Relaxed surfaces of LaLuB2O6 (R-3)

Miller indices refer to the conventional cell with roughly a = 5.0 Å, c = 17.1 Å. A slab's termination, or an adsorbate's site, needn't be the most stable one. Unless it was free, the lattice is the bulk crystal's, which may come from another functional.

A (10-14) slab (8 B, 4 La, 4 Lu and 24 O atoms), relaxed in r2SCAN with the first 20 atoms held:
40
Lattice="5.0497 0 0 0 8.1417 0 0 0 26.647" pbc="T T F"
O 1.949 3.068 10.872
O 3.32 7.128 11.065
B 2.525 3.979 11.729
La 0 1.878 11.797
O 3.896 4.055 11.834
Lu 0 5.949 11.797
O 1.153 7.842 11.761
B 2.525 7.918 11.865
O 1.729 4.769 12.53
O 3.101 0.687 12.723
O 4.474 6.2 13.924
O 0.795 2.118 14.117
Lu 2.525 0.939 14.85
O 3.678 2.833 14.813
La 2.525 5.01 14.85
B 0 7.111 14.782
B 0 2.908 14.918
O 1.371 7.187 14.886
O 4.254 7.901 15.582
O 0.576 3.819 15.775
O 4.432 7.954 8.033
O 1.195 4.221 8.069
O 1.482 0.854 8.625
O 3.887 4.554 8.576
B 0.086 0.782 8.666
Lu 2.571 2.784 8.843
B 0.182 4.792 8.773
La 2.645 6.712 8.756
O 4.457 1.739 9.446
O 0.537 5.751 9.721
O 1.988 1.137 16.926
O 3.117 5.149 17.201
Lu 5.004 4.103 17.804
La 4.93 0.175 17.891
B 2.343 2.096 17.874
O 1.043 6.034 18.022
B 2.439 6.106 17.981
O 3.688 2.334 18.071
O 1.33 2.666 18.578
O 3.143 7.075 18.614

A (01-12) slab (6 B, 3 La, 3 Lu and 18 O atoms), relaxed in r2SCAN with the first 14 atoms held:
30
Lattice="5.0497 0 0 0 6.3865 0 0 0 27.226" pbc="T T F"
O 3.678 6.178 11.522
B 0 6.101 11.624
B 2.525 3.077 11.711
O 3.896 2.999 11.814
O 1.729 2.544 12.701
O 0.576 5.549 12.747
La 2.525 0.397 13.613
Lu 0 3.591 13.613
O 4.474 1.632 14.479
O 3.32 4.637 14.525
O 1.153 4.182 15.412
B 2.525 4.105 15.515
B 0 1.08 15.602
O 1.371 1.003 15.705
O 1.09 5.846 8.141
B 4.855 5.722 8.492
O 3.988 0.435 8.666
O 4.296 4.488 8.882
La 4.895 2.336 9.74
Lu 2.482 5.543 9.681
O 1.973 3.491 10.5
O 0.863 0.341 10.751
O 4.187 0.454 16.475
O 3.077 3.69 16.726
Lu 2.568 1.638 17.545
La 0.155 4.845 17.486
O 0.753 2.693 18.344
O 1.062 0.36 18.56
B 0.194 1.459 18.734
O 3.96 1.335 19.085

A (10-17) slab (20 B, 10 La, 10 Lu and 60 O atoms), relaxed in r2SCAN with the first 38 atoms held:
100
Lattice="10.0994 0 0 -2.5249 11.6795 0 0 0 26.278" pbc="T T F"
O 0.576 2.914 11.152
O 5.626 2.914 11.152
B 2.525 9.652 11.46
B 7.575 9.652 11.46
O -1.153 9.752 11.541
O 3.896 9.752 11.541
O 1.729 10.624 12.027
O 6.779 10.624 12.027
O 3.32 4.659 12.124
O 8.37 4.659 12.124
La 0 7.641 12.075
La 5.05 7.641 12.075
O 1.153 5.531 12.609
O 6.203 5.531 12.609
B 2.525 5.631 12.69
B 7.575 5.631 12.69
O 1.949 0.69 12.999
O 6.999 0.69 12.999
Lu 0 3.712 13.139
Lu 5.05 3.712 13.139
O 3.101 6.734 13.279
O 8.151 6.734 13.279
B 2.525 1.794 13.588
B 7.575 1.794 13.588
O 3.896 1.894 13.669
O 8.946 1.894 13.669
O 1.729 2.765 14.154
O 6.779 2.765 14.154
La 2.525 11.462 14.203
La 7.575 11.462 14.203
O 0.795 8.48 14.251
O 5.845 8.48 14.251
O -1.371 9.351 14.737
O 3.678 9.351 14.737
B 0 9.451 14.818
B 5.05 9.451 14.818
O -0.576 4.511 15.126
O 4.474 4.511 15.126
O 1.24 8.911 7.891
O 6.43 8.854 7.936
O -1.148 8.964 7.895
B 0.104 9.492 8.246
La 7.74 10.888 8.218
B 5.31 9.38 8.571
O 8.857 5.32 8.687
O 4.157 8.738 8.697
O 4.887 4.325 8.921
O 1.224 5.567 8.912
O -0.043 10.699 8.939
Lu 7.738 7.458 8.98
Lu 2.418 7.663 9.031
B -0.083 5.923 9.117
O 5.586 10.67 9.082
B 4.993 5.566 9.464
O 6.247 6.097 9.708
O -0.317 7.099 9.843
O 0.719 0.829 9.973
O 5.836 0.867 10.014
La 7.369 3.839 9.953
La 2.692 3.944 10
O 3.87 6.208 9.955
O 8.682 1.812 10.384
O 3.645 1.767 10.471
B 5.034 1.803 10.529
B -0.04 1.851 10.523
O 7.06 8.544 10.805
O 1.973 8.507 10.928
Lu 0.032 11.587 10.942
Lu 4.96 11.61 10.944
Lu 2.492 7.516 15.336
Lu 7.664 7.494 15.334
O 0.552 10.597 15.35
O 5.564 10.559 15.473
B 0.016 5.621 15.749
B 5.09 5.573 15.755
O 1.404 5.657 15.807
O 6.467 5.613 15.894
O 1.18 1.216 16.323
La 2.358 3.48 16.278
La 7.78 3.585 16.325
O -0.786 6.557 16.264
O 4.331 6.595 16.305
O 5.366 0.325 16.435
O 8.902 1.327 16.57
B 0.056 1.858 16.814
B 5.133 1.501 17.161
O 7.038 8.433 17.196
Lu 0.107 11.441 17.247
O 2.568 8.404 17.339
Lu 4.887 11.645 17.298
O 3.826 1.858 17.365
O 0.163 3.099 17.357
O 6.292 2.105 17.591
O -1.633 10.366 17.581
B 7.314 9.724 17.707
B 2.421 9.611 18.032
La 4.884 8.216 18.06
O 6.194 10.25 18.342
O 3.673 10.139 18.383
O 1.285 10.193 18.387
